Relaxed structures from a DFT study of Cr on Ga's site at the threading mixed (a+c) dislocation in GaN (P63mc)

They can include metastable forms and reference structures, such as a clean host or a free molecule. Learned potentials proposed many of the starting structures, and made any amorphous part.

The defect in the dipole's cell (CrGa335N336, net moment 3 μB), relaxed in r2SCAN:
672
Lattice="19.2073 -19.3712 2.4399 18.9034 19.3712 -3.2153 0 0 10.3674" pbc="T T T"
N 16.952 11.995 -1.871
N 21.709 9.214 -1.778
N 20.168 11.985 -1.762
N 23.336 11.994 -1.798
N 15.475 14.844 -1.822
N 18.724 14.769 -1.666
Ga 13.677 10.166 -1.552
N 21.919 14.762 -1.642
Ga 28.042 7.447 -1.511
N 17.448 17.571 -1.455
Ga 26.45 10.162 -1.376
N 20.627 17.535 -1.44
Ga 16.892 10.12 -1.278
Ga 15.337 12.95 -1.324
Ga 24.914 7.422 -1.203
Ga 20.114 10.133 -1.152
Ga 23.299 10.158 -1.183
Ga 24.937 12.914 -1.19
Ga 26.625 4.711 -1.126
Ga 18.547 7.351 -1.141
Ga 21.758 7.388 -1.085
Ga 18.572 12.899 -1.134
Ga 21.773 12.906 -1.095
Ga 17.149 15.699 -1.011
Ga 20.338 4.613 -0.909
Ga 23.514 4.646 -0.934
Ga 20.357 15.671 -0.946
Ga 28.605 2.069 -0.796
Ga 25.466 1.91 -0.686
Ga 19.08 18.451 -0.724
Ga 35.336 0.978 -0.648
Ga 32.21 1.29 -0.627
Ga 19.145 1.822 -0.617
Ga 22.306 1.864 -0.623
Cr 30.371 -0.514 -0.542
N 32.566 4.788 -0.381
Ga 21.064 -0.928 -0.286
Ga 24.228 -0.891 -0.309
Ga 27.375 -0.808 -0.302
N 7.079 4.64 -0.282
Ga 12.851 0.536 -0.125
Ga 34.173 3.796 -0.127
N 10.353 4.574 -0.113
N 8.862 7.395 -0.062
Ga 26.224 -3.631 0.039
Ga 9.882 0.839 0.029
Ga 3.567 0.917 0.044
Ga 6.731 0.91 0.035
N 31.319 -4.393 0.126
N 10.523 10.206 0.101
N 12.118 7.324 0.22
Ga 16.795 -3.801 0.319
Ga 29.499 -3.553 0.272
Ga 5.443 3.694 0.259
Ga 8.654 3.662 0.329
N 29.555 4.797 0.265
Ga 28.025 -6.381 0.367
N 13.715 4.408 0.403
N 27.98 7.469 0.429
N 13.72 10.181 0.421
Ga 7.21 6.467 0.453
Ga 11.926 3.574 0.557
Ga 10.428 6.412 0.64
N 15.328 7.284 0.591
N 26.405 10.183 0.569
N 15.372 12.969 0.644
Ga 31.276 -6.292 0.729
N 12.202 -4.773 0.723
Ga 31.192 4.078 0.711
N 24.891 7.417 0.743
N 16.915 10.124 0.688
Ga 15.399 -6.588 0.832
N 26.595 4.688 0.815
N 18.565 7.331 0.823
N 20.114 10.135 0.806
N 23.277 10.166 0.768
N 18.57 12.917 0.826
N 24.893 12.945 0.759
N 10.641 -7.437 0.88
N 17.131 4.504 0.931
Ga 29.607 6.604 0.88
N 21.76 7.374 0.869
Ga 12.081 9.205 0.867
N 21.748 12.928 0.859
N 33.469 -1.657 0.967
N 23.525 4.621 1.017
Ga 13.672 6.288 1.017
N 17.128 15.726 0.95
N 20.321 15.703 1.011
N 20.365 4.58 1.051
Ga 28.017 9.273 1.056
Ga 13.691 12.059 1.07
N 7.548 -7.388 1.231
Ga 13.845 -4.065 1.184
Ga 33.114 -3.54 1.224
N 28.642 2.006 1.151
Ga 15.275 9.176 1.188
N 19.04 18.492 1.23
Ga 12.275 -6.585 1.331
N 9.224 -4.667 1.262
N 35.35 1.03 1.311
N 32.222 1.332 1.313
N 19.172 1.778 1.342
N 22.337 1.832 1.334
N 25.498 1.872 1.273
Ga 26.502 6.532 1.312
Ga 24.878 9.249 1.338
Ga 16.93 11.983 1.345
N 30.247 -0.573 1.395
N 16.015 1.633 1.357
Ga 28.196 3.836 1.402
Ga 16.952 6.4 1.405
Ga 18.508 9.2 1.402
Ga 23.338 11.992 1.436
Ga 15.441 14.802 1.389
Ga 10.691 -9.241 1.495
N 6.157 -4.608 1.49
Ga 20.19 6.451 1.55
Ga 23.371 6.479 1.52
Ga 21.715 9.226 1.452
Ga 20.155 11.977 1.464
N 11.202 -1.987 1.561
N 24.246 -0.927 1.647
N 27.366 -0.856 1.642
Ga 15.612 3.505 1.593
Ga 18.698 14.746 1.555
Ga 21.9 14.746 1.587
N 8.057 -1.851 1.679
N 14.766 -1.367 1.707
N 17.908 -1.061 1.728
N 21.086 -0.968 1.671
Ga 35.132 -0.855 1.719
Ga 18.814 3.651 1.749
Ga 25.138 3.732 1.686
Ga 9.162 -6.505 1.775
Ga 10.829 -3.825 1.846
N 4.894 -1.833 1.753
Ga 32.083 -0.597 1.84
N 12.834 0.566 1.804
Ga 22 3.697 1.774
N 34.141 3.868 1.806
Ga 17.424 17.535 1.766
Ga 20.598 17.512 1.787
N 19.878 -3.752 2.026
N 23.039 -3.714 1.955
N 26.249 -3.675 2.002
N 3.592 0.941 1.999
N 6.756 0.938 1.989
N 9.897 0.88 1.98
Ga 27.152 1.033 1.999
Ga 30.338 1.453 1.999
N 23.07 -14.726 2.119
Ga 7.764 -3.71 2.129
Ga 17.674 0.827 2.109
Ga 20.81 0.908 2.086
Ga 23.972 0.949 2.056
Ga 33.843 2.013 2.109
N 19.901 -14.72 2.185
N 21.626 -6.488 2.194
N 24.82 -6.461 2.179
Ga 4.627 -3.693 2.247
N 29.525 -3.578 2.22
N 5.469 3.718 2.217
N 21.631 -11.98 2.268
N 24.829 -11.97 2.252
N 23.271 -9.225 2.264
N 26.488 -9.2 2.324
N 28.058 -6.404 2.333
N 16.773 -3.884 2.257
Ga 14.656 0.574 2.252
N 8.685 3.697 2.292
N 16.787 -14.649 2.376
N 18.477 -11.966 2.428
N 20.095 -9.246 2.36
N 18.476 -6.539 2.375
Ga 19.559 -1.886 2.446
Ga 22.72 -1.842 2.394
Ga 25.878 -1.794 2.399
Ga 29.034 -1.683 2.377
Ga 12.88 -1.404 2.406
Ga 9.705 -1.005 2.382
Ga 6.519 -0.932 2.446
N 7.233 6.487 2.413
Ga 19.606 -18.452 2.514
Ga 16.394 -2.037 2.535
Ga 3.344 -0.925 2.481
N 11.959 3.595 2.515
N 31.07 3.76 2.527
N 16.938 -9.255 2.618
N 10.464 6.43 2.606
Ga 21.476 -15.685 2.718
N 15.335 -11.933 2.749
N 31.338 -6.292 2.707
Ga 21.496 -4.624 2.696
Ga 24.674 -4.586 2.678
Ga 11.564 1.698 2.713
Ga 2.042 1.845 2.725
Ga 5.211 1.849 2.706
Ga 8.384 1.816 2.722
Ga 18.338 -15.675 2.829
Ga 23.24 -7.372 2.849
N 15.34 -6.561 2.771
Ga 27.931 -4.505 2.815
N 29.545 6.538 2.819
N 12.116 9.199 2.839
Ga 20.063 -12.919 2.938
Ga 23.223 -12.909 2.851
Ga 21.698 -10.154 2.938
Ga 24.875 -10.127 2.914
Ga 26.443 -7.33 2.907
Ga 18.391 -4.684 2.861
Ga 7.099 4.612 2.94
Ga 32.674 4.689 2.865
Ga 28.085 -10.114 3.039
N 13.786 -9.239 3.009
Ga 20.091 -7.41 2.953
N 13.727 -3.782 3.002
N 13.735 6.298 2.995
N 27.968 9.242 2.998
N 13.714 12.07 3.044
Ga 18.554 -10.161 3.117
Ga 29.679 -7.274 3.144
Ga 10.359 4.531 3.1
Ga 16.941 -12.881 3.173
N 12.201 -11.894 3.197
Ga 16.969 -7.44 3.235
N 33.106 -3.532 3.183
Ga 8.851 7.379 3.154
N 15.305 9.173 3.16
N 12.213 -6.529 3.27
Ga 15.318 -4.722 3.329
Ga 31.339 -4.415 3.349
N 28.097 3.742 3.341
N 26.447 6.486 3.256
N 24.85 9.232 3.285
Ga 10.489 10.196 3.313
N 16.951 11.997 3.312
Ga 15.414 -10.141 3.445
N 10.634 -9.207 3.436
N 16.978 6.379 3.371
Ga 12.079 7.299 3.43
N 18.522 9.196 3.364
N 21.709 9.215 3.406
N 20.167 11.985 3.422
N 23.335 11.995 3.386
N 15.472 14.847 3.363
N 15.541 3.519 3.528
Ga 29.701 4.743 3.507
N 20.179 6.426 3.507
N 23.337 6.447 3.471
N 18.724 14.769 3.517
N 21.919 14.762 3.541
Ga 13.83 -12.799 3.591
N 25.071 3.678 3.633
Ga 13.758 4.419 3.641
Ga 13.676 10.168 3.631
Ga 13.839 -7.445 3.668
N 9.103 -6.464 3.718
N 35.102 -0.814 3.672
N 18.769 3.62 3.707
N 21.948 3.654 3.728
Ga 28.042 7.448 3.673
N 20.629 17.535 3.744
N 17.453 17.572 3.726
N 10.734 -3.741 3.781
N 32.066 -0.573 3.782
Ga 15.295 7.292 3.801
Ga 26.449 10.162 3.808
Ga 12.264 -10.107 3.866
N 30.274 1.342 3.937
Ga 16.891 10.121 3.905
Ga 15.335 12.952 3.86
Ga 12.349 -4.729 3.968
N 20.756 0.859 4.039
N 23.908 0.895 4.012
N 27.084 0.973 3.959
Ga 18.547 7.351 4.043
Ga 24.913 7.424 3.981
Ga 20.113 10.134 4.032
Ga 23.298 10.158 4.001
Ga 18.571 12.9 4.049
Ga 24.937 12.914 3.994
Ga 10.706 -7.417 4.124
N 7.698 -3.661 4.075
N 17.625 0.787 4.059
N 33.84 2.094 4.054
Ga 17.085 4.555 4.144
Ga 26.621 4.716 4.057
Ga 21.757 7.388 4.098
Ga 21.773 12.907 4.089
N 4.577 -3.654 4.199
Ga 33.456 -1.727 4.186
N 14.619 0.547 4.185
Ga 23.512 4.647 4.249
Ga 17.15 15.7 4.171
Ga 20.357 15.671 4.238
N 22.67 -1.893 4.349
N 28.967 -1.768 4.33
N 12.826 -1.329 4.342
N 9.646 -0.954 4.342
Ga 20.337 4.613 4.275
N 19.509 -1.94 4.4
N 25.835 -1.849 4.354
N 3.295 -0.884 4.435
N 6.462 -0.886 4.402
Ga 28.588 2.091 4.385
N 19.627 -18.421 4.47
Ga 7.574 -7.387 4.471
Ga 9.252 -4.692 4.506
N 16.392 -2.115 4.486
Ga 35.33 0.975 4.537
Ga 32.19 1.273 4.518
Ga 25.46 1.912 4.499
Ga 19.083 18.451 4.46
N 21.447 -4.664 4.648
N 24.646 -4.62 4.638
Ga 15.99 1.71 4.579
Ga 19.144 1.822 4.567
Ga 22.304 1.865 4.561
N 21.493 -15.661 4.671
Ga 6.15 -4.624 4.725
Ga 30.307 -0.514 4.688
N 11.501 1.78 4.672
N 1.995 1.887 4.678
N 5.167 1.889 4.661
N 8.345 1.864 4.679
N 18.342 -15.643 4.778
N 23.233 -12.892 4.805
N 23.221 -7.387 4.804
N 18.316 -4.741 4.806
N 27.92 -4.548 4.784
Ga 11.15 -2.073 4.794
N 32.569 4.788 4.801
N 20.056 -12.902 4.887
N 21.684 -10.151 4.89
N 24.881 -10.123 4.871
N 20.047 -7.429 4.901
N 26.448 -7.344 4.871
Ga 8.025 -1.885 4.905
Ga 14.737 -1.285 4.944
Ga 17.887 -0.998 4.95
Ga 21.062 -0.928 4.898
Ga 24.222 -0.89 4.877
Ga 27.362 -0.811 4.868
N 7.079 4.64 4.902
N 28.109 -10.113 5.005
Ga 4.865 -1.855 4.981
N 16.91 -12.86 5.115
N 18.519 -10.161 5.062
N 29.714 -7.288 5.117
Ga 12.851 0.536 5.058
Ga 34.168 3.785 5.055
N 10.352 4.574 5.071
N 8.861 7.396 5.122
Ga 18.089 -17.507 5.23
N 16.902 -7.469 5.178
Ga 23.014 -3.679 5.182
Ga 26.215 -3.634 5.224
Ga 9.882 0.839 5.212
Ga 3.566 0.917 5.228
Ga 6.731 0.91 5.218
Ga 23.105 -14.753 5.349
N 15.203 -4.812 5.266
N 31.304 -4.384 5.304
Ga 19.865 -3.712 5.259
N 10.523 10.209 5.285
Ga 19.952 -14.757 5.419
N 15.359 -10.158 5.386
Ga 21.626 -6.463 5.426
Ga 24.802 -6.433 5.406
Ga 29.485 -3.547 5.444
Ga 5.443 3.694 5.443
N 29.557 4.794 5.446
N 12.118 7.325 5.404
N 13.764 -12.839 5.53
Ga 21.661 -11.992 5.501
Ga 24.839 -11.979 5.478
Ga 23.277 -9.216 5.493
Ga 26.475 -9.193 5.546
Ga 16.794 -3.801 5.503
Ga 8.653 3.662 5.513
Ga 16.857 -14.708 5.617
Ga 20.121 -9.239 5.597
N 13.766 -7.479 5.608
Ga 18.497 -6.51 5.615
Ga 28.023 -6.379 5.552
N 13.714 4.409 5.586
Ga 7.21 6.468 5.637
N 27.981 7.468 5.613
N 13.72 10.183 5.604
Ga 18.527 -11.987 5.668
Ga 11.926 3.574 5.741
N 12.202 -10.136 5.806
Ga 10.428 6.412 5.823
N 15.328 7.284 5.775
N 26.405 10.182 5.753
N 15.371 12.973 5.828
Ga 16.986 -9.266 5.859
Ga 31.273 -6.284 5.91
N 12.202 -4.772 5.906
Ga 31.196 4.078 5.89
N 24.892 7.417 5.927
N 16.915 10.125 5.871
N 24.893 12.945 5.943
Ga 15.402 -11.97 5.99
Ga 15.398 -6.588 6.016
N 26.597 4.688 6
N 18.565 7.331 6.006
N 20.114 10.135 5.989
N 23.277 10.166 5.951
N 18.571 12.917 6.009
N 21.748 12.927 6.043
N 10.641 -7.437 6.063
N 33.486 -1.649 6.149
N 17.131 4.504 6.114
Ga 29.608 6.602 6.063
N 21.76 7.374 6.053
Ga 12.081 9.206 6.05
N 17.131 15.727 6.133
N 20.365 4.58 6.235
N 23.526 4.62 6.201
Ga 13.672 6.288 6.201
Ga 28.018 9.272 6.24
N 20.322 15.703 6.195
Ga 13.843 -9.27 6.252
N 28.65 2.008 6.336
Ga 13.692 12.06 6.254
Ga 12.272 -11.933 6.44
N 7.549 -7.388 6.415
N 9.224 -4.667 6.446
Ga 13.845 -4.065 6.368
Ga 33.116 -3.528 6.412
Ga 15.275 9.176 6.371
N 19.044 18.493 6.414
Ga 12.275 -6.585 6.514
N 35.351 1.033 6.497
N 32.229 1.376 6.455
N 16.015 1.633 6.54
N 19.173 1.778 6.526
N 22.338 1.831 6.518
N 25.501 1.871 6.458
Ga 26.503 6.532 6.496
Ga 24.878 9.249 6.522
Ga 16.93 11.984 6.529
N 30.304 -0.524 6.618
Ga 28.198 3.836 6.589
Ga 16.952 6.4 6.589
Ga 18.508 9.2 6.585
Ga 21.715 9.225 6.636
Ga 20.155 11.977 6.647
Ga 23.338 11.992 6.619
Ga 15.446 14.805 6.574
Ga 10.691 -9.24 6.679
N 6.157 -4.608 6.673
N 11.202 -1.987 6.745
Ga 20.19 6.451 6.734
Ga 23.372 6.479 6.704
Ga 18.7 14.745 6.738
N 24.253 -0.926 6.832
N 27.391 -0.857 6.822
Ga 15.614 3.505 6.778
Ga 21.9 14.746 6.77
N 8.057 -1.851 6.862
N 4.894 -1.833 6.937
N 14.767 -1.367 6.89
N 17.909 -1.061 6.912
N 21.089 -0.968 6.855
Ga 35.145 -0.853 6.907
Ga 18.814 3.651 6.933
Ga 25.14 3.732 6.87
Ga 9.162 -6.505 6.958
Ga 10.829 -3.825 7.029
Ga 32.137 -0.549 7.013
N 12.835 0.566 6.988
Ga 22.001 3.697 6.958
N 34.144 3.873 6.99
Ga 17.432 17.534 6.953
Ga 20.601 17.512 6.971
N 23.039 -3.713 7.138
N 18.042 -17.457 7.184
N 19.878 -3.752 7.21
N 26.248 -3.673 7.185
N 3.592 0.942 7.183
N 6.756 0.938 7.173
N 9.897 0.88 7.164
Ga 23.976 0.949 7.241
Ga 27.163 1.034 7.179
Ga 30.369 1.491 7.187
N 23.069 -14.726 7.303
Ga 7.764 -3.71 7.312
Ga 17.675 0.827 7.293
Ga 20.812 0.908 7.27
Ga 33.844 2.021 7.293
N 19.9 -14.721 7.369
N 24.829 -11.969 7.436
N 23.271 -9.225 7.447
N 21.626 -6.488 7.378
N 24.82 -6.459 7.363
N 16.773 -3.885 7.44
Ga 4.627 -3.693 7.431
N 29.515 -3.547 7.397
Ga 14.656 0.574 7.436
N 5.469 3.718 7.401
N 21.631 -11.98 7.452
N 20.095 -9.247 7.544
N 26.489 -9.197 7.508
N 28.06 -6.396 7.517
N 8.685 3.697 7.476
N 16.783 -14.655 7.56
N 18.476 -11.967 7.612
N 18.476 -6.539 7.558
Ga 19.561 -1.886 7.629
Ga 22.725 -1.841 7.578
Ga 25.893 -1.79 7.582
Ga 29.07 -1.652 7.574
Ga 12.881 -1.404 7.59
Ga 9.705 -1.005 7.566
Ga 6.519 -0.932 7.629
N 7.233 6.487 7.597
Ga 19.604 -18.452 7.697
Ga 16.395 -2.037 7.719
Ga 3.345 -0.925 7.665
N 11.959 3.594 7.699
N 31.068 3.764 7.707
N 16.938 -9.255 7.801
N 10.464 6.43 7.79
Ga 21.475 -15.685 7.901
N 15.336 -11.933 7.932
N 31.339 -6.286 7.889
Ga 21.497 -4.623 7.88
Ga 24.675 -4.583 7.863
Ga 11.564 1.697 7.897
Ga 2.043 1.846 7.909
Ga 5.211 1.849 7.89
Ga 8.384 1.816 7.905
Ga 18.336 -15.676 8.012
Ga 23.223 -12.909 8.034
Ga 23.241 -7.371 8.033
N 15.34 -6.561 7.955
Ga 18.392 -4.684 8.045
Ga 27.932 -4.494 7.997
Ga 32.674 4.689 8.05
N 29.544 6.537 8.002
N 12.117 9.197 8.023
Ga 20.063 -12.919 8.121
Ga 21.698 -10.154 8.122
Ga 24.876 -10.126 8.097
Ga 20.091 -7.41 8.137
Ga 26.445 -7.326 8.091
Ga 7.099 4.612 8.123
Ga 28.085 -10.113 8.222
N 13.786 -9.24 8.192
N 13.727 -3.782 8.185
N 13.735 6.298 8.179
N 27.968 9.242 8.181
N 13.717 12.066 8.227
Ga 18.553 -10.162 8.301
Ga 29.68 -7.27 8.327
Ga 10.359 4.53 8.283
Ga 8.851 7.379 8.338
N 15.306 9.172 8.343
Ga 16.939 -12.884 8.356
N 12.203 -11.895 8.381
Ga 16.969 -7.44 8.419
N 33.11 -3.52 8.37
N 26.448 6.483 8.44
N 12.213 -6.529 8.454
Ga 15.318 -4.722 8.512
Ga 31.355 -4.416 8.542
N 28.103 3.731 8.53
N 18.523 9.195 8.547
N 24.85 9.23 8.469
Ga 10.49 10.194 8.497
Ga 15.414 -10.142 8.628
N 10.635 -9.208 8.62
N 16.978 6.379 8.555
Ga 12.08 7.299 8.613
N 15.542 3.519 8.713
Ga 29.701 4.742 8.694
N 20.18 6.426 8.691
N 23.338 6.446 8.654
Ga 13.832 -12.8 8.775
N 25.073 3.676 8.816
Ga 13.758 4.418 8.825
Ga 13.839 -7.445 8.852
N 9.103 -6.464 8.902
N 35.117 -0.813 8.86
N 32.131 -0.51 8.933
N 18.77 3.62 8.891
N 21.949 3.654 8.912
Ga 12.264 -10.107 9.05
N 10.734 -3.741 8.965
Ga 15.295 7.291 8.985
N 27.092 0.967 9.139
N 30.317 1.357 9.122
Ga 12.349 -4.729 9.152
N 17.625 0.787 9.243
N 20.757 0.859 9.223
N 23.912 0.895 9.196
N 33.848 2.108 9.246
Ga 10.707 -7.417 9.307
N 7.699 -3.661 9.258
Ga 17.086 4.555 9.328
N 4.577 -3.654 9.383
Ga 33.465 -1.716 9.372
N 14.619 0.547 9.369
N 22.673 -1.892 9.532
N 25.845 -1.845 9.536
N 12.827 -1.329 9.526
N 9.647 -0.954 9.526
N 19.51 -1.94 9.584
N 28.992 -1.769 9.568
N 3.296 -0.884 9.619
N 6.462 -0.886 9.585
N 19.628 -18.42 9.653
Ga 7.574 -7.387 9.655
Ga 9.253 -4.692 9.689
N 16.393 -2.115 9.67
N 21.449 -4.663 9.832
N 24.65 -4.617 9.823
Ga 15.99 1.709 9.763
N 5.168 1.889 9.845
N 21.494 -15.661 9.855
Ga 6.15 -4.624 9.909
N 11.501 1.78 9.855
N 1.997 1.887 9.862
N 8.345 1.864 9.862
N 18.343 -15.641 9.961
N 23.233 -12.892 9.989
N 23.222 -7.386 9.988
N 18.317 -4.74 9.99
N 27.928 -4.55 9.968
Ga 11.15 -2.074 9.978
N 20.057 -12.901 10.071
N 21.685 -10.151 10.073
N 24.882 -10.123 10.055
N 20.048 -7.429 10.084
N 26.449 -7.344 10.054
Ga 8.025 -1.885 10.089
Ga 14.738 -1.285 10.128
Ga 17.888 -0.999 10.133
N 18.519 -10.16 10.245
N 28.11 -10.114 10.188
Ga 4.865 -1.856 10.165
N 16.911 -12.858 10.297
N 29.717 -7.29 10.301
Ga 18.091 -17.505 10.414
N 16.903 -7.469 10.361
N 15.204 -4.812 10.45
Ga 19.866 -3.712 10.442
Ga 23.016 -3.679 10.366
Ga 23.105 -14.753 10.532
Ga 19.953 -14.756 10.603
N 15.359 -10.158 10.57
Ga 21.626 -6.462 10.61
Ga 24.804 -6.431 10.589
N 13.764 -12.84 10.715
Ga 21.662 -11.991 10.685
Ga 24.839 -11.979 10.661
Ga 23.277 -9.216 10.677
Ga 26.475 -9.193 10.729
Ga 16.859 -14.705 10.8
Ga 20.122 -9.238 10.78
N 13.766 -7.479 10.792
Ga 18.498 -6.51 10.799
Ga 18.528 -11.986 10.851
N 12.202 -10.136 10.989
Ga 16.986 -9.266 11.043
Ga 15.402 -11.97 11.174
Ga 13.843 -9.27 11.436
Ga 12.271 -11.933 11.623
N 18.046 -17.455 12.367
